Relaxed structures from a DFT study of these cases:
- atomic F on the Mo(110) surface; 1.8 F atoms/nm²
- subsurface interstitial F under the Mo(110) surface; 1.8 F atoms/nm²
- inward diffusion of F at the Mo(110) surface; 1.8 F atoms/nm²
- outward diffusion of F at the Mo(110) surface; 1.8 F atoms/nm²
- the transition state for diffusion of F into the Mo(110) surface; 1.8 F atoms/nm²

They can include metastable forms, forms that only their symmetry keeps from distorting, and reference structures, such as a clean host or a free molecule. Many lattices were held, and may come from another functional. Learned potentials proposed many of the starting structures, and made any amorphous part.

A slab (1 F and 48 Mo atoms), relaxed in rev-vdW-DF2 with the first 16 atoms held:
49
Lattice="7.7127 0 0 -2.5709 7.2716 0 0 0 24.6" pbc="T T F"
Mo 0 0 5.5
Mo 2.571 0.909 5.5
Mo 5.142 1.818 5.5
Mo 0 2.727 5.5
Mo 2.571 3.636 5.5
Mo 5.142 4.545 5.5
Mo 0 5.454 5.5
Mo 2.571 6.363 5.5
Mo 3.856 0 7.727
Mo 6.427 0.909 7.727
Mo 1.286 1.818 7.727
Mo 3.856 2.727 7.727
Mo -1.286 3.636 7.727
Mo 1.286 4.545 7.727
Mo 3.856 5.454 7.727
Mo -1.286 6.363 7.727
Mo 0 -0.001 9.959
Mo 2.574 0.913 9.958
Mo 5.141 1.818 9.959
Mo 0.001 2.726 9.954
Mo 2.571 3.635 9.959
Mo 5.142 4.546 9.957
Mo -0.001 5.453 9.959
Mo 2.57 6.363 9.954
Mo 3.859 0.002 12.191
Mo 6.43 0.911 12.181
Mo 1.287 1.821 12.191
Mo 3.855 2.725 12.193
Mo -1.284 3.634 12.186
Mo 1.287 4.548 12.181
Mo 3.854 5.455 12.186
Mo -1.283 6.366 12.182
Mo -0.001 0.002 14.426
Mo 2.572 0.91 14.445
Mo 5.135 1.814 14.442
Mo -0.006 2.724 14.415
Mo 2.569 3.628 14.441
Mo 5.146 4.551 14.409
Mo 0.002 5.453 14.426
Mo 2.57 6.357 14.415
Mo 6.464 0.911 16.539
Mo 1.275 4.58 16.539
Mo -1.335 6.293 16.534
Mo 1.25 1.796 16.605
Mo 3.901 2.791 16.571
Mo 6.423 3.607 16.568
Mo 3.83 5.441 16.568
Mo 1.277 7.23 16.603
F 2.996 1.506 18.05

A slab (1 F and 48 Mo atoms), relaxed in rev-vdW-DF2 with the first 16 atoms held:
49
Lattice="7.7127 0 0 -2.5709 7.2716 0 0 0 24.6" pbc="T T F"
Mo 0 0 5.5
Mo 2.571 0.909 5.5
Mo 5.142 1.818 5.5
Mo 0 2.727 5.5
Mo 2.571 3.636 5.5
Mo 5.142 4.545 5.5
Mo 0 5.454 5.5
Mo 2.571 6.363 5.5
Mo 3.856 0 7.727
Mo 6.427 0.909 7.727
Mo 1.286 1.818 7.727
Mo 3.856 2.727 7.727
Mo -1.286 3.636 7.727
Mo 1.286 4.545 7.727
Mo 3.856 5.454 7.727
Mo -1.286 6.363 7.727
Mo -0.001 0 9.959
Mo 2.572 0.907 9.957
Mo 5.141 1.82 9.957
Mo 0.001 2.726 9.959
Mo 2.57 3.635 9.958
Mo 5.143 4.547 9.957
Mo -0.002 5.451 9.956
Mo 2.572 6.363 9.958
Mo 3.854 0 12.183
Mo 6.428 0.909 12.183
Mo 1.285 1.817 12.184
Mo 3.859 2.726 12.182
Mo -1.284 3.638 12.192
Mo 1.286 4.543 12.188
Mo 3.854 5.453 12.185
Mo -1.287 6.36 12.193
Mo 0.003 0.012 14.425
Mo 2.566 0.9 14.424
Mo 5.147 1.824 14.42
Mo -0.005 2.718 14.432
Mo 2.568 3.63 14.422
Mo 5.151 4.55 14.442
Mo -0.008 5.447 14.443
Mo 2.576 6.369 14.419
Mo 3.861 0.017 16.538
Mo 3.868 2.726 16.545
Mo 1.325 4.533 16.513
Mo 3.824 5.466 16.513
Mo 6.438 0.934 16.562
Mo 1.279 1.786 16.559
Mo 6.375 3.615 16.623
Mo -1.239 6.375 16.619
F -1.143 4.973 18.256

A slab (1 F and 48 Mo atoms), relaxed in rev-vdW-DF2 with the first 16 atoms held:
49
Lattice="7.7127 0 0 -2.5709 7.2716 0 0 0 24.6" pbc="T T F"
Mo 0 0 5.5
Mo 2.571 0.909 5.5
Mo 5.142 1.818 5.5
Mo 0 2.727 5.5
Mo 2.571 3.636 5.5
Mo 5.142 4.545 5.5
Mo 0 5.454 5.5
Mo 2.571 6.363 5.5
Mo 3.856 0 7.727
Mo 6.427 0.909 7.727
Mo 1.286 1.818 7.727
Mo 3.856 2.727 7.727
Mo -1.286 3.636 7.727
Mo 1.286 4.545 7.727
Mo 3.856 5.454 7.727
Mo -1.286 6.363 7.727
Mo 0 0 9.958
Mo 2.57 0.908 9.959
Mo 5.141 1.818 9.953
Mo 0 2.727 9.961
Mo 2.572 3.635 9.953
Mo 5.143 4.546 9.959
Mo 0 5.454 9.958
Mo 2.571 6.363 9.961
Mo 3.856 -0.001 12.183
Mo 6.426 0.91 12.188
Mo 1.285 1.818 12.183
Mo 3.856 2.727 12.191
Mo -1.285 3.636 12.183
Mo 1.286 4.544 12.188
Mo 3.857 5.454 12.183
Mo -1.285 6.363 12.188
Mo 7.709 0.003 14.415
Mo 2.552 0.882 14.44
Mo 5.136 1.821 14.42
Mo 0 2.727 14.427
Mo 2.576 3.632 14.419
Mo 5.161 4.572 14.441
Mo 0.004 5.451 14.415
Mo 2.571 6.362 14.427
Mo 6.42 0.914 16.542
Mo 1.276 1.814 16.528
Mo 3.856 2.726 16.541
Mo -1.276 3.639 16.528
Mo 1.293 4.539 16.542
Mo 3.856 5.464 16.528
Mo 1.285 7.261 16.528
Mo -1.285 6.363 16.803
F -1.283 6.363 18.716

A slab (1 F and 48 Mo atoms), relaxed in rev-vdW-DF2 with the first 16 atoms held:
49
Lattice="7.7127 0 0 -2.5709 7.2716 0 0 0 24.6" pbc="T T F"
Mo 0 0 5.5
Mo 2.571 0.909 5.5
Mo 5.142 1.818 5.5
Mo 0 2.727 5.5
Mo 2.571 3.636 5.5
Mo 5.142 4.545 5.5
Mo 0 5.454 5.5
Mo 2.571 6.363 5.5
Mo 3.856 0 7.727
Mo 6.427 0.909 7.727
Mo 1.286 1.818 7.727
Mo 3.856 2.727 7.727
Mo -1.286 3.636 7.727
Mo 1.286 4.545 7.727
Mo 3.856 5.454 7.727
Mo -1.286 6.363 7.727
Mo 5.157 1.846 9.941
Mo -0.015 2.699 9.941
Mo -0.002 0.005 9.97
Mo 2.565 0.913 9.955
Mo 2.577 3.632 9.955
Mo 5.143 4.54 9.97
Mo -0.008 5.453 9.962
Mo 2.579 6.363 9.962
Mo 3.875 0.172 12.059
Mo 1.266 4.373 12.058
Mo 6.437 0.909 12.232
Mo 1.27 1.801 12.222
Mo 3.872 2.745 12.223
Mo 6.418 3.636 12.232
Mo 3.895 5.463 12.219
Mo -1.324 6.354 12.22
F 1.288 5.908 13.427
Mo 0.03 0.028 14.527
Mo 2.565 0.94 14.529
Mo 5.148 1.839 14.501
Mo -0.006 2.707 14.501
Mo 2.578 3.605 14.53
Mo 5.112 4.517 14.527
Mo -0.214 5.393 14.72
Mo 2.786 6.425 14.721
Mo 3.855 0.04 16.647
Mo 1.287 4.505 16.647
Mo 6.457 0.97 16.725
Mo 1.272 1.814 16.661
Mo 3.869 2.731 16.661
Mo 6.399 3.576 16.725
Mo 3.863 5.457 16.727
Mo -1.291 6.361 16.727

A slab (1 F and 48 Mo atoms), relaxed in rev-vdW-DF2 with the first 16 atoms held:
49
Lattice="7.7127 0 0 -2.5709 7.2716 0 0 0 24.6" pbc="T T F"
Mo 0 0 5.5
Mo 2.571 0.909 5.5
Mo 5.142 1.818 5.5
Mo 0 2.727 5.5
Mo 2.571 3.636 5.5
Mo 5.142 4.545 5.5
Mo 0 5.454 5.5
Mo 2.571 6.363 5.5
Mo 3.856 0 7.727
Mo 6.427 0.909 7.727
Mo 1.286 1.818 7.727
Mo 3.856 2.727 7.727
Mo -1.286 3.636 7.727
Mo 1.286 4.545 7.727
Mo 3.856 5.454 7.727
Mo -1.286 6.363 7.727
Mo 2.562 0.897 9.932
Mo 5.16 4.571 9.944
Mo 5.135 1.814 9.964
Mo -0.023 2.739 9.957
Mo 2.57 3.629 9.964
Mo -0.006 5.447 9.966
Mo 2.59 6.345 9.957
Mo 5.138 7.264 9.966
Mo 1.053 1.883 12.143
Mo 3.973 2.892 12.141
Mo 1.424 7.073 12.142
Mo 6.401 0.923 12.234
Mo -1.297 3.674 12.226
Mo 1.307 4.525 12.234
Mo 3.896 5.456 12.226
Mo -1.302 6.339 12.228
F 2.868 1.329 12.894
Mo 7.705 0 14.508
Mo 0.019 2.736 14.53
Mo 5.153 4.561 14.53
Mo 0.002 5.447 14.508
Mo 2.572 6.383 14.53
Mo 5.175 1.84 14.569
Mo 2.58 3.675 14.57
Mo 2.538 0.864 14.867
Mo 6.44 0.931 16.64
Mo 1.301 4.565 16.641
Mo 3.889 2.774 16.701
Mo -1.273 3.654 16.668
Mo 3.868 5.472 16.667
Mo -1.319 6.315 16.708
Mo 3.876 0.002 16.764
Mo 1.282 1.838 16.764

A slab (1 F and 48 Mo atoms), relaxed in rev-vdW-DF2 with the first 16 atoms held:
49
Lattice="7.7127 0 0 -2.5709 7.2716 0 0 0 24.6" pbc="T T F"
Mo 0 0 5.5
Mo 2.571 0.909 5.5
Mo 5.142 1.818 5.5
Mo 0 2.727 5.5
Mo 2.571 3.636 5.5
Mo 5.142 4.545 5.5
Mo 0 5.454 5.5
Mo 2.571 6.363 5.5
Mo 3.856 0 7.727
Mo 6.427 0.909 7.727
Mo 1.286 1.818 7.727
Mo 3.856 2.727 7.727
Mo -1.286 3.636 7.727
Mo 1.286 4.545 7.727
Mo 3.856 5.454 7.727
Mo -1.286 6.363 7.727
Mo 2.563 0.916 9.939
Mo 5.161 1.846 9.929
Mo 2.58 6.358 9.939
Mo -0.004 2.723 9.971
Mo 2.569 3.635 9.978
Mo 5.14 4.54 9.971
Mo -0.009 5.441 9.961
Mo -2.571 7.269 9.978
Mo 3.922 0.092 11.951
Mo 6.438 0.913 12.23
Mo 1.275 1.81 12.224
Mo 3.857 2.738 12.231
Mo 6.416 3.62 12.217
Mo 1.274 4.493 12.191
Mo 3.853 5.441 12.224
Mo -1.33 6.334 12.191
F 0.933 6.773 13.835
Mo 5.149 1.828 14.52
Mo -0.042 2.7 14.52
Mo 2.551 3.661 14.514
Mo 5.13 4.497 14.52
Mo -2.541 7.261 14.514
Mo 2.459 1.094 14.618
Mo -0.143 5.252 14.621
Mo 2.783 6.319 14.618
Mo 1.292 4.553 16.649
Mo -1.279 6.371 16.649
Mo 6.42 0.926 16.689
Mo 1.291 1.829 16.715
Mo 3.875 2.726 16.689
Mo 6.384 3.574 16.721
Mo 3.864 5.463 16.715
Mo 3.9 0.062 16.758
